Crystal record: Zr3MoRu2 (P4/mmm)

Zr3MoRu2 was built from Hf3MoRu2 (P4/mmm; itself a constructed crystal) by replacing Hf by Zr.

How was it computed?
The geometry is from r2SCAN (our DFT code, 500 eV cutoff) under symmetry constraints. Values from the hybrid HSE06 (our DFT code), PBEsol (our DFT code) and the machine-learned potential PET-OMAD-S follow a separate relaxation.

Computing times, on virtual CPUs of a shared AMD EPYC server
Method | k-points | One run
r2SCAN (our DFT code) | 12×12×4 | 39 s on 1 CPU
r2SCAN (VASP) | 12×12×4 | not given
PBEsol (our DFT code) | 12×12×4 | 28 s on 1 CPU
LAK (VASP) | 12×12×4 | not given
rMS-RPBEl (VASP) | 12×12×4 | not given
HSE06 (our DFT code) | 10×10×3 | 42 s on 4 CPUs
PET-OMAD-S | n/a | under 1 s on 1 CPU
PBEsol+DMFT (w2dynamics) | 12×12×4 | not given
One run is the wall time to compute the 6-atom cell from scratch, at fixed geometry with those k-points, plus any analysis of its bands, orbitals and charges, which differs between methods. DMFT's k-points and times are for primitive cells, which can have fewer atoms, and one run covers its bands and all the iterations of its loop.

HSE06 tends to make a metal's bands too wide and its moments too large, so a GGA is often nearer to measurement. The density of states is a broadened average over interpolated bands, and can be 20% or more from the value at the Fermi level itself.

Where are the atoms?
The crystal is tetragonal (P4/mmm). Its primitive cell in JSON:
{"lattice_angstrom": [[3.2703, 0.0, 0.0], [0.0, 3.2703, 0.0], [0.0, 0.0, 9.9389]], "species": ["Mo", "Ru", "Ru", "Zr", "Zr", "Zr"], "fractional": [[0.5, 0.5, 0.5], [0.5, 0.5, 0.1618], [0.5, 0.5, 0.8382], [0.0, 0.0, 0.0], [0.0, 0.0, 0.3299], [0.0, 0.0, 0.6701]]}

What does the calculation predict?
Property | r2SCAN | HSE06 | PBEsol | PET-OMAD-S
Formation energy (eV/atom) | −0.461 | −0.543 | −0.411 | −0.413
Volume per atom (Å³) | 17.72 | 17.51 | 17.25 | 17.21
Bulk modulus (GPa) | n/a | 186 | 187 | 167
Density of states at E_F (states/eV per atom) | 0.66 | 0.54 | 0.70 | n/a
Shear modulus (GPa) | n/a | 76 | 74 | 59
Debye temperature from elasticity (K) | n/a | 373 | 366 | 328

It has no band gap in r2SCAN, and the states at the Fermi level are mainly Mo d and Zr d. It has none in HSE06 either. Dynamical mean-field theory (PBEsol+DMFT in w2dynamics; U = 3.2 eV and J = 0.53 eV on Mo d; U = 4.7 eV and J = 0.62 eV on Ru d) describes the paramagnet at 600 K. Such results depend on U and J. The paramagnet is a Fermi liquid. It has a mass enhancement of 1.1 and no large unscreened d moment.

What is known of its stability?
At 0 K, r2SCAN finds no imaginary vibration at the zone centre.